Relaxed structures: C2/m TiO(201) on P63/mmc AuSn(10-10)

2 cells of TiO(201) on 3 of AuSn(10-10), with [010] along [1-210]; the film is strained by +5.0% and −1.0% in the plane and −1.0% along its normal. The learned potential PET-MAD placed the film on the substrate, for up to three pairs of terminations. DFT then relaxed up to 6 Å on each side of the interface, with the rest of the substrate held and the rest of the film rigid, and the same atoms of each slab alone.

The strained slab of C2/m TiO(201) alone (40 O and 40 Ti atoms), relaxed in r2SCAN+rVV10:
80
Lattice="4.3343 0 0 0 16.7565 0 0 0 25.6" pbc="T T F"
O 0.752 5.845 7.126
O 2.919 14.223 7.126
Ti 2.887 5.857 7.327
Ti 0.72 14.235 7.327
O 2.916 3.887 7.418
O 0.748 12.265 7.418
Ti 0.744 3.902 7.776
Ti 2.912 12.28 7.776
Ti 2.911 2.145 8.312
Ti 0.744 10.524 8.312
O 2.909 0.162 8.522
Ti 0.74 0.313 8.538
O 0.742 8.54 8.522
Ti 2.907 8.691 8.538
O 2.906 6.528 9.105
Ti 0.741 6.561 9.053
O 0.739 14.906 9.105
Ti 2.908 14.939 9.053
O 0.741 4.554 9.607
O 2.908 12.933 9.607
Ti 0.744 2.551 10.127
Ti 2.911 10.93 10.127
O 2.91 2.552 10.24
O 0.742 10.93 10.24
O 0.743 0.592 10.631
O 2.91 8.97 10.631
Ti 2.909 0.507 10.698
Ti 0.742 8.885 10.698
Ti 2.905 7.013 11.09
Ti 0.738 15.392 11.09
Ti 0.741 5.159 11.501
Ti 2.908 13.538 11.501
O 2.907 5.042 11.69
O 0.74 13.42 11.69
O 0.742 3.147 12.131
O 2.909 11.525 12.131
Ti 2.909 3.066 12.242
Ti 0.742 11.444 12.242
O 2.909 1.09 12.643
O 0.741 9.469 12.643
Ti 0.743 7.488 13.063
Ti 2.91 15.867 13.063
O 2.911 7.48 13.174
O 0.744 15.858 13.174
O 0.742 5.525 13.599
O 2.909 13.903 13.599
Ti 2.912 5.444 13.734
Ti 0.745 13.822 13.734
Ti 0.733 3.564 14.131
Ti 2.9 11.943 14.131
Ti 2.909 1.687 14.572
Ti 0.742 10.066 14.572
O 0.741 1.629 14.72
O 2.908 10.007 14.72
O 0.74 8.022 15.039
O 2.907 16.4 15.039
Ti 2.908 8.02 15.158
Ti 0.74 16.399 15.158
O 2.903 6.047 15.649
O 0.736 14.425 15.649
O 0.742 4.043 16.163
Ti 2.912 4.078 16.17
O 2.909 12.421 16.163
Ti 0.744 12.457 16.17
O 2.904 2.079 16.668
O 0.737 10.457 16.668
Ti 0.738 1.952 16.883
Ti 2.905 10.331 16.883
Ti 2.903 0.077 16.963
Ti 0.735 8.455 16.963
Ti 2.904 6.761 17.464
Ti 0.737 15.139 17.464
O 0.74 6.686 17.841
O 2.907 15.064 17.841
Ti 0.737 4.618 18.005
Ti 2.904 12.996 18.005
O 2.902 4.812 18.101
O 0.735 13.191 18.101
O 0.733 2.89 18.524
O 2.9 11.268 18.524

The interface (24 Au, 40 O, 24 Sn and 40 Ti atoms), relaxed in r2SCAN+rVV10:
128
Lattice="4.3343 0 0 0 16.7565 0 0 0 40.32" pbc="T T F"
Sn 0.019 1.395 6.984
Sn 0.019 6.981 6.984
Sn 0.019 12.566 6.984
Au 2.187 2.8 8.126
Au 2.185 5.575 8.134
Au 2.187 8.386 8.126
Au 2.185 11.161 8.134
Au 2.187 13.971 8.126
Au 2.185 16.746 8.134
Sn 0.018 4.188 9.24
Sn 0.018 9.774 9.24
Sn 0.018 15.359 9.24
Sn 2.168 1.397 10.623
Sn 2.168 6.983 10.623
Sn 2.168 12.568 10.623
Au 0 0 11.781
Au 0 2.793 11.781
Au 0 5.585 11.781
Au 0 8.378 11.781
Au 0 11.171 11.781
Au 0 13.964 11.781
Sn 2.167 4.189 13.032
Sn 2.167 9.775 13.032
Sn 2.167 15.36 13.032
Sn 0 1.396 14.284
Sn 0 6.982 14.284
Sn 0 12.567 14.284
Au 2.166 8.34 15.425
Au 2.169 2.81 15.464
Au 2.165 11.177 15.548
Au 2.169 13.963 15.479
Au 2.168 0.017 15.552
Au 2.167 5.61 15.673
Sn 4.332 9.762 16.529
Sn 0.001 15.309 16.68
Sn 0 4.225 16.767
Sn 2.186 1.43 18.049
Sn 2.169 12.594 17.998
Sn 2.168 6.709 18.334
Au 4.33 8.466 18.846
Au 0.019 2.82 19.103
Au 4.333 13.835 19.135
Au 0.014 16.709 19.106
Sn 2.163 9.989 19.726
Sn 2.164 15.17 20.326
Sn 2.183 3.86 20.433
Au 0.024 6.225 20.431
Au 4.33 11.459 20.595
O 2.167 8.838 21.643
Ti 1.893 0.914 21.751
Ti 4.329 8.82 21.783
O 0.079 0.683 21.891
Ti 2.164 7.126 22.439
Ti 4.29 15.583 22.374
Ti 2.134 13.671 22.683
Ti 4.332 5.267 22.776
O 4.303 13.581 22.923
O 2.164 5.213 23.008
Ti 2.193 3.23 23.333
Ti 4.316 11.574 23.252
O 2.144 11.738 23.325
O 4.33 3.358 23.37
O 2.165 1.262 23.726
O 4.324 9.621 23.679
Ti 2.144 16.052 24.218
Ti 4.33 7.683 24.264
O 4.303 15.974 24.348
O 2.163 7.6 24.387
O 2.143 14.065 24.733
O 4.331 5.702 24.815
Ti 4.311 13.952 24.942
Ti 2.165 5.574 24.992
Ti 4.333 3.699 25.342
Ti 2.152 12.079 25.301
Ti 4.322 10.227 25.628
Ti 2.162 1.84 25.656
O 4.327 1.727 25.887
O 2.155 10.116 25.883
O 4.324 8.221 26.294
O 2.151 16.575 26.274
Ti 2.156 8.147 26.391
Ti 4.318 16.507 26.355
O 4.32 14.532 26.839
O 2.157 6.163 26.863
Ti 2.157 4.161 27.25
Ti 4.324 12.539 27.25
O 4.326 4.153 27.362
O 2.159 12.531 27.362
O 2.158 2.19 27.761
O 4.325 10.568 27.761
Ti 4.326 2.15 27.951
Ti 2.159 10.528 27.951
Ti 2.148 0.226 28.311
Ti 4.315 8.604 28.311
Ti 2.158 6.715 28.748
Ti 4.325 15.093 28.748
O 4.322 6.641 28.855
O 2.155 15.019 28.855
O 2.151 4.715 29.284
Ti 4.316 4.684 29.349
Ti 2.148 13.062 29.349
O 4.318 13.093 29.284
O 4.32 2.733 29.858
O 2.153 11.112 29.858
O 2.16 0.711 30.32
Ti 4.329 0.746 30.305
Ti 2.162 9.125 30.305
O 4.327 9.089 30.32
O 2.147 7.131 30.784
O 4.314 15.51 30.784
Ti 4.317 7.028 30.934
Ti 2.15 15.406 30.934
Ti 2.147 5.188 31.508
Ti 4.314 13.566 31.508
Ti 4.322 3.323 31.713
Ti 2.155 11.701 31.713
O 2.158 3.214 31.957
O 4.325 11.593 31.957
Ti 2.153 1.271 32.157
Ti 4.32 9.649 32.157
O 4.332 1.383 32.272
O 2.165 9.762 32.272
O 0.011 7.836 32.821
O 2.178 16.214 32.821
Ti 4.203 6.051 33.285
Ti 2.036 14.43 33.285
O 2.298 5.742 33.359
O 0.13 14.12 33.359

The strained slab of C2/m TiO(201) alone (40 O and 40 Ti atoms), relaxed in r2SCAN+rVV10:
80
Lattice="4.3343 0 0 0 16.7565 0 0 0 25.6" pbc="T T F"
O 0.201 0.448 6.893
O 2.367 8.825 6.894
Ti 2.083 0.554 7.327
Ti 4.25 8.928 7.328
Ti 2.171 7.244 7.887
Ti 0.005 15.624 7.887
O 2.139 5.237 8.04
O 4.307 13.617 8.04
Ti 4.308 5.422 8.185
Ti 2.141 13.8 8.186
O 0.006 3.42 8.575
O 2.17 11.8 8.575
Ti 2.138 3.334 8.652
Ti 4.311 11.715 8.656
O 2.179 1.322 9.099
O 0.011 9.7 9.098
Ti 4.322 7.703 9.645
Ti 2.155 16.082 9.645
O 2.154 7.641 9.808
O 4.322 16.021 9.808
Ti 2.161 5.568 10.233
O 4.333 5.723 10.208
Ti 4.328 13.948 10.233
O 2.165 14.103 10.209
Ti 4.328 3.727 10.638
Ti 2.16 12.106 10.638
Ti 2.163 1.918 11.007
Ti 4.33 10.295 11.007
O 4.327 1.776 11.241
O 2.16 10.154 11.241
O 4.323 8.279 11.666
O 2.156 16.658 11.667
Ti 2.154 8.177 11.803
Ti 4.321 16.556 11.804
O 2.159 6.192 12.175
O 4.326 14.57 12.175
Ti 2.162 4.221 12.6
Ti 4.329 12.6 12.6
O 4.33 4.213 12.711
O 2.163 12.592 12.711
O 2.162 2.251 13.111
O 4.33 10.629 13.111
Ti 4.33 2.21 13.301
Ti 2.163 10.589 13.301
Ti 2.152 0.286 13.661
Ti 4.319 8.665 13.661
Ti 2.162 6.776 14.097
Ti 4.329 15.154 14.097
O 4.327 6.702 14.205
O 2.16 15.08 14.205
O 2.155 4.775 14.633
O 4.323 13.154 14.633
Ti 4.32 4.745 14.699
Ti 2.153 13.123 14.699
O 4.324 2.794 15.207
O 2.157 11.172 15.207
O 2.164 0.772 15.669
Ti 4.333 0.807 15.655
O 4.332 9.15 15.669
Ti 2.166 9.185 15.655
O 2.151 7.192 16.133
O 4.319 15.57 16.133
Ti 4.322 7.088 16.283
Ti 2.155 15.467 16.283
Ti 2.151 5.249 16.857
Ti 4.318 13.627 16.857
Ti 4.327 3.384 17.062
Ti 2.16 11.762 17.062
O 2.162 3.275 17.307
O 4.33 11.653 17.307
Ti 2.157 1.331 17.507
Ti 4.324 9.71 17.507
O 0.002 1.444 17.621
O 2.169 9.822 17.621
O 0.015 7.897 18.17
O 2.182 16.275 18.17
Ti 4.207 6.112 18.634
Ti 2.04 14.49 18.634
O 2.302 5.802 18.709
O 0.135 14.181 18.709

The interface (24 Au, 40 O, 24 Sn and 40 Ti atoms), relaxed in r2SCAN+rVV10:
128
Lattice="4.3343 0 0 0 16.7565 0 0 0 40.32" pbc="T T F"
Sn 0.019 1.395 6.822
Sn 0.019 6.981 6.822
Sn 0.019 12.566 6.822
Au 2.187 2.8 7.964
Au 2.185 5.575 7.972
Au 2.187 8.386 7.964
Au 2.185 11.161 7.972
Au 2.187 13.971 7.964
Au 2.185 16.746 7.972
Sn 0.018 4.188 9.078
Sn 0.018 9.774 9.078
Sn 0.018 15.359 9.078
Sn 2.168 1.397 10.46
Sn 2.168 6.983 10.46
Sn 2.168 12.568 10.46
Au 0 0 11.619
Au 0 2.793 11.619
Au 0 5.585 11.619
Au 0 8.378 11.619
Au 0 11.171 11.619
Au 0 13.964 11.619
Sn 2.167 4.189 12.87
Sn 2.167 9.775 12.87
Sn 2.167 15.36 12.87
Sn 0 1.396 14.121
Sn 0 6.982 14.121
Sn 0 12.567 14.121
Au 2.165 2.736 15.329
Au 2.156 8.352 15.267
Au 2.171 11.203 15.345
Au 2.182 5.533 15.356
Au 2.167 13.986 15.381
Au 2.172 0.016 15.498
Sn 4.333 9.816 16.406
Sn 0.006 4.104 16.521
Sn 0.003 15.419 16.639
Sn 1.997 6.865 17.763
Sn 1.982 12.455 17.902
Sn 2.204 1.171 18.155
Au 4.144 8.25 18.608
Au 4.182 13.857 18.909
Au 0.052 2.796 18.997
Au 4.086 11.03 19.151
Sn 2.223 4.468 19.592
Au 0.005 16.71 19.62
Sn 1.964 9.363 20.011
Sn 2.125 15.118 20.327
Au 0.23 6.393 20.571
Ti 2.893 12.365 21.42
Ti 0.068 3.943 21.684
O 2.455 4.123 21.802
O 0.275 12.63 21.867
O 0.258 2.195 22.302
O 2.469 10.737 22.301
Ti 0.232 0.336 22.745
O 2.42 0.293 22.811
O 0.208 8.701 22.822
Ti 2.409 8.701 22.799
Ti 0.217 6.733 23.243
O 2.385 6.779 23.201
O 0.238 15.162 23.219
Ti 2.423 15.077 23.293
Ti 2.377 4.83 23.646
Ti 0.229 13.242 23.682
Ti 0.228 2.973 24.125
Ti 2.421 11.432 24.086
O 2.39 2.858 24.336
O 0.249 11.255 24.352
Ti 2.401 0.85 24.722
O 0.234 0.892 24.694
Ti 0.229 9.249 24.745
O 2.396 9.347 24.692
O 0.227 7.282 25.193
O 2.403 15.66 25.209
Ti 0.223 5.306 25.674
Ti 2.404 13.698 25.688
O 2.393 5.257 25.762
O 0.24 13.646 25.785
O 0.226 3.341 26.191
O 2.402 11.717 26.174
Ti 2.396 3.258 26.368
Ti 0.237 11.645 26.377
Ti 0.227 1.359 26.701
Ti 2.405 9.742 26.711
Ti 0.23 7.841 27.107
Ti 2.399 16.213 27.116
O 2.4 7.772 27.303
O 0.233 16.15 27.303
O 0.232 5.809 27.699
O 2.4 14.187 27.699
Ti 2.399 5.8 27.812
Ti 0.232 14.178 27.812
O 2.394 3.84 28.244
O 0.227 12.218 28.244
Ti 2.4 1.853 28.643
Ti 0.233 10.232 28.643
O 0.233 1.784 28.73
O 2.4 10.163 28.73
O 0.232 8.265 29.181
O 2.399 16.643 29.181
Ti 2.401 8.154 29.361
Ti 0.234 16.532 29.361
Ti 0.226 6.328 29.761
Ti 2.393 14.707 29.761
O 0.231 4.335 30.164
Ti 2.397 4.432 30.198
O 2.398 12.714 30.164
Ti 0.23 12.81 30.198
O 2.393 2.363 30.605
O 0.226 10.741 30.605
Ti 0.227 2.35 30.721
Ti 2.394 10.728 30.721
O 0.232 0.382 31.33
O 2.399 8.76 31.33
Ti 2.395 6.753 31.68
Ti 0.228 15.132 31.68
O 0.236 6.683 31.809
O 2.403 15.061 31.809
Ti 0.225 4.674 32.16
Ti 2.392 13.052 32.16
O 2.398 4.855 32.385
O 0.231 13.233 32.385
Ti 2.397 2.856 32.5
Ti 0.23 11.234 32.5
Ti 0.167 1.256 33.095
Ti 2.334 9.634 33.095
O 2.514 1.295 33.526
O 0.347 9.674 33.526

The strained slab of C2/m TiO(201) alone (40 O and 40 Ti atoms), relaxed in r2SCAN+rVV10:
80
Lattice="4.3343 0 0 0 16.7565 0 0 0 25.6" pbc="T T F"
O 2.567 4.271 6.868
O 0.4 12.649 6.868
Ti 0.128 4.018 6.969
Ti 2.295 12.396 6.968
O 0.275 2.201 7.409
O 2.442 10.579 7.409
O 2.419 0.274 7.981
O 0.252 8.652 7.981
Ti 0.255 0.387 8.088
Ti 2.422 8.765 8.088
O 2.413 6.814 8.308
O 0.246 15.192 8.308
Ti 0.239 6.722 8.544
Ti 2.406 15.1 8.544
Ti 2.401 4.845 8.741
Ti 0.233 13.223 8.741
Ti 0.241 2.981 9.264
Ti 2.408 11.359 9.264
O 2.401 2.892 9.491
O 0.233 11.27 9.491
O 0.24 0.924 9.928
Ti 2.408 0.896 9.937
Ti 0.241 9.274 9.937
O 2.408 9.302 9.928
O 0.241 7.298 10.409
O 2.408 15.676 10.409
Ti 0.234 5.324 10.875
O 2.403 5.29 10.94
O 0.236 13.669 10.94
Ti 2.401 13.702 10.875
O 0.234 3.371 11.349
O 2.401 11.749 11.349
Ti 2.404 3.301 11.54
Ti 0.236 11.68 11.54
Ti 0.236 1.399 11.902
Ti 2.403 9.777 11.902
Ti 0.238 7.871 12.316
Ti 2.405 16.249 12.316
O 2.405 7.807 12.482
O 0.238 16.186 12.482
O 0.237 5.844 12.878
O 2.405 14.223 12.878
Ti 2.404 5.835 12.991
Ti 0.237 14.213 12.991
O 2.399 3.875 13.424
O 0.232 12.253 13.424
Ti 2.405 1.889 13.823
Ti 0.238 10.267 13.823
O 0.238 1.82 13.91
O 2.405 10.198 13.91
O 0.237 8.3 14.361
O 2.404 16.678 14.361
Ti 2.406 8.189 14.541
Ti 0.239 16.568 14.541
Ti 0.231 6.364 14.941
Ti 2.398 14.742 14.941
O 0.236 4.371 15.343
O 2.403 12.749 15.343
Ti 2.402 4.467 15.378
Ti 0.235 12.846 15.378
O 2.398 2.398 15.784
O 0.231 10.777 15.784
Ti 0.232 2.385 15.901
Ti 2.399 10.763 15.901
O 0.237 0.417 16.509
O 2.404 8.796 16.509
Ti 2.4 6.789 16.859
Ti 0.233 15.167 16.859
O 0.241 6.718 16.988
O 2.408 15.097 16.988
Ti 0.23 4.71 17.339
Ti 2.397 13.088 17.339
O 2.403 4.89 17.564
O 0.236 13.269 17.564
Ti 2.402 2.891 17.679
Ti 0.235 11.269 17.679
Ti 0.172 1.291 18.274
Ti 2.339 9.67 18.274
O 2.519 1.331 18.706
O 0.352 9.709 18.706
